Relaxed structures from a DFT study of the asymmetric 46.4° grain boundary (12 -11 5)/(16 -3 -5) (Σ29) in CsCl-type NiAl

They can include metastable forms and reference structures, such as a clean host or a free molecule. Learned potentials proposed many of the starting structures, and made any amorphous part.

A form of the boundary (181 Al and 181 Ni atoms), relaxed in r2SCAN:
362
Lattice="8.5913 0 -0.0003 -3.8183 16.256 0.0094 3.3067 3.887 31.0924" pbc="T T T"
Ni 2.926 1.429 0.015
Al 5.267 9.569 0.061
Ni 0.019 4.295 0.186
Al 2.362 12.421 0.348
Ni 5.697 7.179 0.388
Al -0.518 15.27 0.434
Al 0.523 1.895 0.479
Ni 2.894 10.019 0.589
Al 6.208 4.752 0.713
Ni -0.05 12.872 0.838
Al 3.326 7.595 0.907
Ni -2.916 15.723 0.943
Ni 6.734 2.342 1.006
Al 0.505 10.464 1.125
Ni 3.81 5.171 1.23
Al -2.428 13.302 1.366
Al 3.305 16.151 1.442
Al 4.337 2.778 1.528
Ni 0.956 8.019 1.469
Ni -1.878 10.899 1.617
Al 1.421 5.615 1.791
Ni 4.741 0.32 1.906
Ni 3.777 13.765 1.907
Ni 1.964 3.211 1.96
Al -1.429 8.486 1.964
Al 4.328 11.387 2.148
Ni -0.962 6.096 2.299
Al 2.359 0.79 2.387
Ni 4.791 8.979 2.383
Al 1.399 14.192 2.383
Al -0.441 3.724 2.505
Al 5.24 6.558 2.696
Ni 1.962 11.844 2.707
Ni 8.565 1.305 2.776
Ni -1.003 14.67 2.789
Al 2.391 9.402 2.935
Ni 5.75 4.175 3.062
Al -0.467 12.277 3.198
Al 6.164 1.694 3.341
Ni 2.825 6.973 3.283
Al 5.228 15.11 3.338
Ni 0.018 9.844 3.441
Al 3.295 4.563 3.581
Ni 3.807 2.085 3.827
Al 0.458 7.39 3.812
Ni 5.741 12.711 3.872
Ni 2.829 15.511 3.877
Al 6.232 10.288 3.963
Al 1.45 2.622 4.232
Ni 0.918 4.987 4.348
Al 0.447 15.958 4.299
Ni 6.643 7.816 4.355
Ni 3.876 10.737 4.404
Al 3.396 13.163 4.374
Ni 7.562 3.078 4.689
Al 7.154 5.441 4.735
Al 4.256 8.346 4.678
Ni -1.959 16.467 4.799
Ni 1.042 13.598 4.923
Ni 4.742 5.981 4.954
Al 1.45 11.233 4.953
Al 8.061 0.772 5.083
Al -1.326 14.069 5.206
Al 5.159 3.514 5.312
Ni 1.838 8.786 5.293
Ni -0.966 11.628 5.502
Ni 5.639 1.113 5.69
Al 2.4 6.417 5.745
Al -0.536 9.176 5.769
Ni 4.981 14.702 5.791
Ni 2.789 3.986 5.97
Al 3.243 1.518 6.149
Ni 0.074 6.819 6.146
Ni 5.643 9.612 6.209
Al 2.642 14.997 6.347
Ni 0.788 2.496 6.406
Al 5.22 12.29 6.394
Al 3.254 10.147 6.622
Ni 0.261 15.365 6.704
Al 6.438 7.122 6.881
Al 7.038 2.667 6.978
Ni 4.048 7.789 6.978
Al 4.435 5.387 7.142
Ni 0.836 10.638 7.102
Al 0.495 4.736 7.412
Ni 2.79 12.597 7.352
Al 5.008 16.769 7.487
Ni 4.625 2.834 7.614
Al 0.254 12.939 7.624
Al 1.258 8.305 7.714
Al 7.074 10.776 7.688
Al -1.856 14.801 7.734
Ni 2.538 16.804 8.055
Al 2.212 2.707 8.269
Ni 6.458 4.621 8.328
Ni 2.425 6.283 8.345
Ni 4.676 10.755 8.316
Ni 4.369 14.621 8.323
Al 0.172 16.801 8.631
Ni 6.238 8.692 8.676
Ni -0.35 6.613 8.819
Ni 8.425 2.579 8.893
Al 2.213 10.703 8.961
Ni 6.404 12.692 8.955
Al 2.045 14.628 9.009
Al 3.99 4.479 9.33
Al 3.893 8.472 9.256
Ni -2.184 16.701 9.423
Al 5.999 2.485 9.556
Ni -0.143 10.559 9.562
Al 4.014 12.621 9.62
Ni -0.316 14.538 9.609
Al 5.911 6.507 9.743
Ni 1.609 4.454 9.814
Al 4.007 16.626 9.995
Ni 1.614 8.523 10.08
Ni 3.6 2.328 10.247
Al 6.028 10.548 10.24
Al 7.857 4.507 10.299
Ni 1.569 12.606 10.26
Al 5.895 14.555 10.451
Ni 3.539 6.435 10.636
Al 7.827 8.42 10.553
Ni 1.627 16.551 10.618
Ni 3.648 10.452 10.846
Al 1.2 2.345 10.907
Al -0.754 12.5 10.951
Ni 5.526 4.393 11.114
Al 1.135 6.411 11.064
Ni 3.496 14.508 11.093
Ni 5.444 8.364 11.287
Al -0.739 16.455 11.338
Ni 7.418 2.337 11.517
Al 1.222 10.442 11.536
Ni 5.458 12.451 11.68
Al 3.083 4.288 11.791
Ni 7.361 6.347 11.845
Al 1.123 14.448 11.783
Al 3.081 8.354 12.039
Ni 5.458 16.454 12.008
Al 5.026 2.218 12.207
Ni 7.445 10.345 12.166
Al 3.063 12.391 12.301
Ni 0.687 4.3 12.363
Ni -1.254 14.361 12.509
Al 4.993 6.28 12.561
Ni 0.673 8.283 12.646
Al 3.066 16.412 12.653
Ni 2.645 2.131 12.877
Al 5.031 10.297 12.858
Ni 0.68 12.345 13.01
Al 6.926 4.213 13.064
Ni 2.579 6.23 13.205
Al 4.957 14.337 13.172
Al 6.894 8.238 13.338
Ni 0.686 16.332 13.333
Al 8.831 2.125 13.531
Ni 2.647 10.274 13.508
Ni 4.551 4.125 13.75
Al 6.897 12.251 13.692
Ni 2.565 14.282 13.824
Al 8.81 6.182 13.863
Ni 4.526 8.181 14.05
Al -1.705 16.277 14.034
Ni 6.443 2.062 14.195
Al 0.239 10.196 14.193
Ni 4.512 12.209 14.349
Al 2.15 4.079 14.388
Al 0.192 14.22 14.526
Ni 6.432 6.119 14.569
Al 2.132 8.142 14.704
Ni 4.487 16.251 14.675
Al 4.045 1.991 14.884
Ni 6.444 10.126 14.87
Ni 8.364 4.044 15.029
Al 2.125 12.152 15.021
Al 4.052 6.049 15.232
Ni 6.4 14.151 15.224
Ni 8.334 8.077 15.365
Al 2.105 16.186 15.35
Ni 1.653 1.952 15.545
Al 4.039 10.08 15.545
Al 5.974 3.975 15.74
Ni -0.255 12.084 15.726
Ni 1.679 6.009 15.866
Al 4.026 14.112 15.859
Al 5.954 8.009 16.069
Ni -0.285 16.116 16.061
Ni 1.635 10.035 16.221
Al 4.034 18.17 16.207
Ni 3.592 3.91 16.416
Al 5.947 12.019 16.387
Ni 1.647 14.042 16.521
Al 7.887 5.941 16.565
Ni 3.567 7.952 16.741
Al 5.929 16.081 16.702
Al 7.84 9.965 16.898
Ni 1.636 18.099 16.895
Ni 3.553 11.98 17.04
Al 9.784 3.883 17.057
Al -0.731 13.979 17.227
Ni 5.513 5.878 17.266
Ni 3.528 16.036 17.34
Al 1.182 7.909 17.398
Ni 5.432 9.887 17.582
Al -0.752 18.035 17.559
Ni 7.392 3.829 17.757
Al 1.185 11.923 17.753
Al 3.121 5.824 17.919
Ni 5.499 13.93 17.885
Al 1.153 15.948 18.026
Ni 7.399 7.816 18.08
Al 3.048 9.864 18.233
Ni 5.434 18.03 18.214
Al 5.012 3.749 18.438
Ni 7.406 11.878 18.444
Al 3.086 13.88 18.529
Ni 9.333 5.799 18.581
Ni 7.391 15.861 18.728
Al 5.016 7.77 18.79
Ni 0.633 9.815 18.925
Al 3.053 17.943 18.883
Ni 2.621 3.707 19.082
Al 4.998 11.807 19.051
Ni 0.718 13.814 19.245
Al 6.956 5.713 19.308
Al 4.996 15.873 19.299
Ni 2.621 7.71 19.41
Al 6.857 9.719 19.554
Ni 0.661 17.824 19.573
Al 8.818 3.706 19.752
Ni 2.634 11.797 19.804
Ni 4.583 5.653 19.997
Al 6.944 13.75 20.026
Ni 2.552 15.768 19.977
Al 8.832 7.661 20.139
Ni 4.431 9.709 20.244
Al 6.879 17.815 20.183
Ni 6.452 3.61 20.473
Al 0.252 11.741 20.537
Ni 4.54 13.726 20.454
Al 2.184 5.606 20.639
Ni 6.51 7.555 20.83
Al 0.222 15.654 20.791
Ni 4.479 17.833 20.843
Al 2.051 9.612 20.85
Ni 6.465 11.637 21.011
Al 4.072 3.535 21.096
Al 2.167 13.654 21.347
Ni 6.47 15.706 21.276
Ni 8.395 5.623 21.481
Al 4.065 7.539 21.47
Ni 8.222 9.602 21.528
Al 2.08 17.676 21.534
Ni 10.262 3.46 21.667
Al 4.186 11.688 21.834
Al 4.089 15.682 21.761
Al 6.034 5.533 22.081
Ni 1.675 7.468 22.136
Al 5.866 9.458 22.129
Ni -0.347 17.582 22.197
Ni 8.429 13.548 22.271
Ni 1.841 11.468 22.414
Al 7.907 3.36 22.459
Ni 5.654 13.878 22.746
Ni 3.71 5.54 22.767
Ni 3.403 9.406 22.775
Ni 1.621 15.54 22.762
Al 5.866 17.454 22.821
Ni 5.541 3.357 23.035
Al 9.935 5.36 23.356
Al 1.005 9.385 23.402
Al 6.821 11.856 23.376
Al 7.825 7.222 23.467
Ni 3.454 17.326 23.477
Al 3.071 3.392 23.603
Ni 5.289 7.564 23.738
Al 7.583 15.425 23.679
Al 3.644 14.774 23.949
Ni 7.243 9.523 23.988
Ni 4.031 12.372 24.112
Al 1.041 17.494 24.113
Al 1.641 13.039 24.209
Ni 7.818 4.796 24.386
Al 4.825 10.014 24.468
Al 5.436 5.164 24.744
Al 2.859 7.87 24.697
Ni 7.29 17.665 24.684
Ni 2.436 10.549 24.882
Ni 8.005 13.342 24.944
Al 4.836 18.642 24.942
Ni 5.29 16.175 25.121
Ni 3.098 5.459 25.299
Al 8.615 10.985 25.321
Al 5.679 13.744 25.346
Ni 2.44 19.047 25.4
Ni 9.045 8.532 25.589
Ni 6.24 11.375 25.797
Al 2.92 16.647 25.778
Al 9.405 6.092 25.884
Al 0.018 19.389 26.007
Al 6.629 8.928 26.137
Ni 3.337 14.18 26.136
Ni 7.037 6.562 26.168
Ni 10.038 3.694 26.291
Al 3.822 11.815 26.412
Al 0.925 14.72 26.356
Ni 0.517 17.083 26.401
Al 4.683 6.997 26.716
Ni 4.202 9.424 26.686
Ni 1.436 12.345 26.735
Ni 7.16 15.174 26.742
Al 7.632 4.202 26.791
Al 6.628 17.539 26.859
Al 1.847 9.873 27.128
Ni 5.249 4.65 27.214
Ni 2.338 7.45 27.218
Al 7.621 12.77 27.279
Ni 4.272 18.076 27.264
Al 4.784 15.597 27.51
Ni 8.061 10.317 27.649
Al 1.915 18.467 27.75
Al 2.851 5.051 27.753
Ni 5.254 13.188 27.807
Al 8.545 7.884 27.893
Ni 2.329 15.986 28.028
Al 5.688 10.759 28.155
Ni 9.082 5.491 28.301
Ni -0.486 18.856 28.314
Ni 6.116 8.317 28.383
Al 2.839 13.603 28.395
Al 8.52 16.437 28.585
Al 6.68 5.969 28.707
Ni 3.288 11.182 28.708
Al 5.72 19.371 28.703
Ni 9.041 14.065 28.792
Al 3.751 8.774 28.942
Al 9.508 11.675 29.127
Ni 6.114 16.95 29.131
Ni 4.302 6.396 29.183
Ni 3.338 19.841 29.184
Al 6.658 14.546 29.299
Ni 9.957 9.262 29.474
Al 4.774 4.009 29.649
Ni 7.123 12.141 29.621
Al 3.742 17.383 29.562
Al 10.506 6.859 29.724
Ni 4.269 14.99 29.861
Al 7.574 9.697 29.965
Ni 10.994 4.437 30.147
Ni 1.345 17.819 30.084
Al 4.753 12.565 30.183
Ni 8.128 7.289 30.253
Al 1.871 15.408 30.377
Ni 5.185 10.142 30.501
Al 7.556 18.266 30.611
Al 8.597 4.891 30.656
Al 5.717 7.74 30.743
Ni 2.382 12.981 30.702
Ni 8.06 15.866 30.904
Al 2.812 10.591 31.03
Ni 5.153 18.731 31.075

A form of the boundary (178 Al and 178 Ni atoms), relaxed in r2SCAN:
356
Lattice="8.5913 0 0.0031 -3.8183 16.256 0.005 3.2251 -4.7906 30.6222" pbc="T T T"
Al 4.296 0 0
Ni -1.909 8.128 0
Al 1.43 2.854 0.164
Ni 3.782 11.005 0.185
Al 7.179 5.728 0.303
Ni 0.96 13.84 0.331
Ni 1.899 0.445 0.522
Al 4.291 8.583 0.536
Ni 7.624 3.312 0.654
Al 1.399 11.424 0.672
Al -1.417 14.293 0.846
Ni 4.805 6.184 0.855
Al 8.1 0.892 1.018
Ni 1.872 9.014 1.019
Al 5.249 3.758 1.174
Ni -0.973 11.854 1.21
Al 2.417 6.631 1.332
Ni 4.788 14.744 1.342
Ni 5.715 1.349 1.509
Al -0.497 9.456 1.562
Ni 2.871 4.205 1.669
Al 5.24 12.323 1.708
Ni 0.027 7.076 1.81
Al 2.399 15.209 1.82
Al 3.339 1.787 2.03
Al 0.482 4.665 2.147
Ni 5.721 9.93 2.075
Ni 2.849 12.802 2.144
Al 6.238 7.539 2.366
Ni 0.027 15.66 2.38
Ni 0.95 2.264 2.474
Al 3.333 10.377 2.473
Ni 6.686 5.122 2.647
Al 0.45 13.214 2.687
Al 1.439 -0.163 2.856
Ni 3.86 7.971 2.934
Al 7.146 2.684 2.984
Ni 0.93 10.796 3.035
Al 4.296 5.535 3.214
Ni -1.923 13.67 3.181
Ni 7.631 0.26 3.427
Al 1.432 8.403 3.422
Ni 4.757 3.079 3.571
Ni 1.939 5.996 3.63
Al -1.438 11.228 3.586
Al 4.303 14.118 3.697
Al 5.271 0.709 3.927
Al 2.384 3.563 4.009
Al -0.462 6.461 4.148
Ni -0.933 8.842 4.097
Ni 4.754 11.662 4.105
Ni 1.942 14.541 4.103
Ni 2.891 1.176 4.425
Al 2.344 12.171 4.45
Ni -0.037 4.051 4.469
Al 5.324 9.28 4.491
Ni 5.746 6.882 4.65
Ni 2.972 9.86 4.723
Al -0.454 15.056 4.671
Al 0.538 1.666 4.764
Al 6.159 4.446 4.961
Ni -0.078 12.582 5.064
Ni 0.961 -0.743 5.188
Ni 6.791 2.099 5.345
Al 3.3 7.463 5.286
Al 0.635 10.183 5.453
Al -2.467 13.052 5.471
Ni 3.749 4.816 5.567
Al 7.031 -0.366 5.843
Ni 0.789 7.709 5.848
Al 1.409 5.341 5.879
Al 4.41 2.417 5.989
Ni -1.714 10.656 5.991
Ni 3.743 13.419 5.977
Ni 2.041 2.872 6.373
Ni 7.513 5.807 6.358
Al 1.319 13.922 6.382
Al 4.494 10.766 6.646
Al 7.012 8.308 6.817
Ni 2.181 11.605 6.78
Ni -1.076 14.489 6.831
Ni 8.719 1.08 6.93
Al -0.272 3.472 6.887
Al 5.105 6.22 6.861
Ni 2.475 9.243 6.976
Ni 4.744 0.056 7.3
Al 2.39 0.565 7.277
Ni 5.923 3.935 7.326
Ni 2.703 6.616 7.413
Al 5.149 14.788 7.426
Al 6.538 1.669 7.709
Al -1.524 12.375 7.802
Al 0.326 6.537 8.038
Ni 4.607 8.329 7.973
Al 0.326 10.327 8.138
Ni 2.743 14.555 8.091
Al 2.179 4.379 8.315
Ni 4.504 12.518 8.363
Ni 6.362 10.207 8.545
Al 4.028 2.318 8.734
Ni 6.527 6.397 8.687
Al 0.263 14.407 8.745
Ni 8.108 0.178 8.993
Ni 1.443 2.154 9.048
Al 2.118 8.293 8.983
Ni -0.369 4.345 9.103
Al 2.103 12.349 9.051
Al 4.08 6.277 9.337
Ni -2.105 14.281 9.326
Al 3.981 10.269 9.411
Ni -0.336 8.334 9.478
Al 5.783 0.073 9.572
Al 5.879 4.18 9.722
Ni 3.337 0.222 9.788
Ni -0.239 12.243 9.854
Ni 1.709 6.129 9.986
Al 4.091 14.279 10.031
Al 5.895 8.271 10.067
Al 7.795 2.144 10.245
Ni 1.581 10.227 10.325
Ni 3.515 4.096 10.426
Al 5.922 12.159 10.361
Al 1.128 0.06 10.722
Al -0.716 6.175 10.655
Ni 1.719 14.175 10.668
Ni 5.343 2.07 10.943
Ni 3.545 8.201 10.881
Al -0.813 10.169 10.923
Al 1.117 3.979 11.004
Ni 3.55 12.105 11.051
Ni 5.488 6.106 11.278
Al -0.716 14.242 11.284
Ni 7.318 -0.012 11.487
Al 2.962 1.962 11.482
Al 1.136 8.087 11.501
Ni 5.388 10.118 11.595
Ni 7.327 4.003 11.749
Al 1.168 12.103 11.833
Ni 5.524 14.123 11.943
Al 3.089 6.02 11.978
Al 4.903 -0.079 12.091
Ni 7.333 8.071 12.125
Ni 0.615 1.913 12.314
Al 3.042 10.061 12.331
Al 4.942 3.962 12.441
Ni -1.248 12.07 12.429
Ni 0.71 5.913 12.592
Al 3.105 14.063 12.641
Ni 2.538 -0.118 12.777
Al 4.979 7.998 12.827
Al 6.826 1.889 12.951
Ni 2.539 3.854 13.048
Ni 0.647 9.994 12.997
Al 4.962 12.006 13.115
Al 6.894 5.916 13.297
Ni 0.702 14.047 13.265
Al 8.774 -0.218 13.465
Ni 2.6 7.918 13.513
Ni 4.416 1.824 13.576
Al 6.859 9.954 13.632
Al 0.163 3.828 13.787
Ni 2.589 11.954 13.842
Ni 4.508 5.86 13.968
Al -1.702 13.985 13.96
Ni 6.395 -0.262 14.097
Al 0.203 7.849 14.139
Al 2.062 1.758 14.292
Ni 4.484 9.894 14.362
Ni 6.363 3.8 14.465
Al 0.192 11.921 14.48
Al 2.099 5.772 14.628
Ni 4.504 13.9 14.643
Al 3.996 -0.316 14.775
Ni 6.42 7.82 14.816
Ni 8.273 1.698 14.993
Al 2.114 9.828 15.015
Al 3.973 3.726 15.106
Ni 6.395 11.86 15.126
Al 5.914 -2.389 15.311
Ni -0.291 5.739 15.311
Ni 1.603 -0.395 15.504
Al 4.025 7.74 15.524
Al 5.884 1.637 15.616
Ni -0.275 9.767 15.637
Ni 1.578 3.645 15.815
Al 4.002 11.781 15.856
Ni 3.494 -2.434 15.987
Al 5.9 5.693 16.002
Al 7.806 -0.456 16.151
Ni 1.635 7.666 16.165
Ni 3.514 1.571 16.269
Al 5.936 9.707 16.338
Al 7.795 3.616 16.492
Ni 1.603 11.727 16.533
Al 9.7 -2.52 16.67
Ni 3.49 5.606 16.663
Ni 5.409 -0.489 16.788
Al 7.835 7.637 16.844
Al 1.139 1.511 16.999
Ni 5.398 3.548 17.117
Ni 3.582 9.642 17.054
Al -0.776 11.684 17.165
Al 1.104 5.55 17.333
Ni 7.296 -2.582 17.366
Al 3.036 -0.54 17.516
Ni 7.351 1.472 17.634
Ni 5.459 7.612 17.583
Al 1.173 9.577 17.679
Al 3.019 3.468 17.803
Ni 5.461 11.583 17.854
Al 4.893 -2.598 17.989
Ni 7.288 5.553 18.038
Ni 9.246 -0.605 18.202
Al 3.056 7.503 18.19
Al 4.956 1.404 18.3
Ni 7.383 9.553 18.316
Ni 0.665 3.394 18.506
Al 3.095 11.544 18.539
Ni 2.474 -2.658 18.687
Al 4.91 5.445 18.653
Al 6.831 -0.638 18.797
Ni 0.671 7.462 18.882
Ni 2.61 1.347 19.036
Al 6.862 3.379 19.129
Al 5.036 9.504 19.148
Ni 0.68 11.477 19.143
Al 8.714 -2.777 19.346
Ni 2.51 5.359 19.352
Ni 4.449 -0.64 19.579
Al 6.881 7.487 19.626
Al 8.811 1.296 19.707
Ni 4.453 3.265 19.75
Ni 2.655 9.396 19.687
Al 6.87 11.405 19.908
Ni 6.279 -2.709 19.962
Al 8.714 5.291 19.975
Ni 4.483 7.37 20.204
Al 2.077 -0.694 20.269
Ni 6.417 1.238 20.305
Al 0.203 9.321 20.386
Al 3.907 -2.814 20.599
Al 2.103 3.195 20.564
Ni 6.289 5.336 20.645
Ni 8.238 -0.777 20.776
Ni 4.661 11.244 20.842
Al 2.119 7.285 20.908
Al 2.215 11.393 21.058
Al 4.017 1.196 21.219
Ni 8.334 3.132 21.152
Ni 10.103 -2.816 21.304
Al 3.918 5.189 21.293
Ni 8.367 7.121 21.527
Al 5.895 -0.884 21.579
Al 5.88 3.172 21.647
Ni 6.555 9.311 21.583
Ni -0.11 11.288 21.638
Al 7.735 -2.942 21.885
Ni 1.472 5.069 21.944
Al 3.97 9.148 21.897
Ni 1.636 1.259 22.085
Ni 3.494 -1.053 22.267
Al 5.819 7.086 22.316
Ni 5.255 -3.089 22.539
Al 7.673 1.138 22.493
Al 7.672 4.928 22.592
Ni 3.391 3.136 22.657
Al 9.523 -0.909 22.828
Al 1.46 9.796 22.921
Al 2.849 -3.323 23.205
Ni 5.295 4.849 23.218
Ni 2.075 7.53 23.304
Ni 3.254 11.41 23.33
Al 5.608 10.901 23.353
Ni 5.524 2.222 23.655
Al 8.27 7.993 23.744
Ni -0.721 10.385 23.7
Ni 9.074 -3.023 23.799
Al 0.986 3.158 23.813
Al 2.894 5.245 23.77
Ni 5.817 -0.14 23.85
Al 3.504 0.699 23.985
Al 6.679 -2.457 24.248
Ni 0.485 5.659 24.273
Ni 5.957 8.593 24.257
Ni 9.712 0.809 24.639
Al 3.588 9.049 24.641
Ni 4.255 -1.954 24.653
Ni 7.209 3.757 24.783
Al 6.589 6.124 24.751
Al 0.967 11.831 24.787
Ni 4.249 6.65 25.063
Al 10.465 -1.586 25.159
Al 7.363 1.283 25.177
Al 4.699 4.002 25.344
Ni 1.208 9.367 25.285
Ni 7.037 12.208 25.443
Ni 8.076 -1.116 25.566
Al 1.839 7.02 25.669
Ni 5.026 1.606 25.907
Al 7.46 9.8 25.867
Al 8.452 -3.591 25.959
Ni 2.252 4.583 25.98
Al 2.674 2.185 26.139
Al 5.655 -0.706 26.181
Ni 8.035 7.415 26.161
Ni 5.107 10.289 26.206
Ni 6.056 -3.076 26.527
Ni 3.244 -0.197 26.525
Ni 8.931 2.624 26.533
Al 8.46 5.004 26.482
Al 5.614 7.903 26.622
Al 2.727 10.756 26.703
Al 3.695 -2.652 26.933
Al 9.437 0.237 27.045
Ni 6.059 5.47 27
Ni 3.241 8.386 27.059
Al 6.566 3.063 27.209
Ni 0.367 11.205 27.204
Ni 9.921 -2.204 27.449
Al 3.702 5.93 27.416
Ni 7.068 0.669 27.595
Al 0.852 8.781 27.646
Ni 4.138 3.494 27.696
Al 6.56 11.628 27.774
Al 7.548 -1.748 27.943
Ni 1.312 6.343 27.983
Al 4.665 1.089 28.158
Ni 7.048 9.202 28.157
Ni 7.971 -4.195 28.25
Al 1.76 3.926 28.265
Ni 5.149 -1.337 28.486
Al 7.516 6.801 28.483
Ni 2.278 1.535 28.555
Al 4.659 9.679 28.6
Al 5.6 -3.743 28.81
Ni 7.971 4.389 28.82
Al 2.758 -0.858 28.922
Ni 5.127 7.261 28.962
Al 8.495 2.01 29.068
Ni 2.283 10.117 29.121
Ni 3.21 -3.278 29.288
Al 5.581 4.835 29.298
Ni 8.972 -0.388 29.42
Al 2.749 7.708 29.456
Ni 6.126 2.452 29.612
Al -0.102 10.573 29.613
Al 9.415 -2.828 29.784
Ni 3.193 5.282 29.776
Al 6.599 0.041 29.959
Ni 0.374 8.153 29.976
Al 3.707 2.883 30.094
Ni 6.099 11.021 30.108
Ni 7.038 -2.375 30.299
Al 0.819 5.738 30.327
Ni 4.216 0.46 30.446
Al 6.568 8.612 30.467
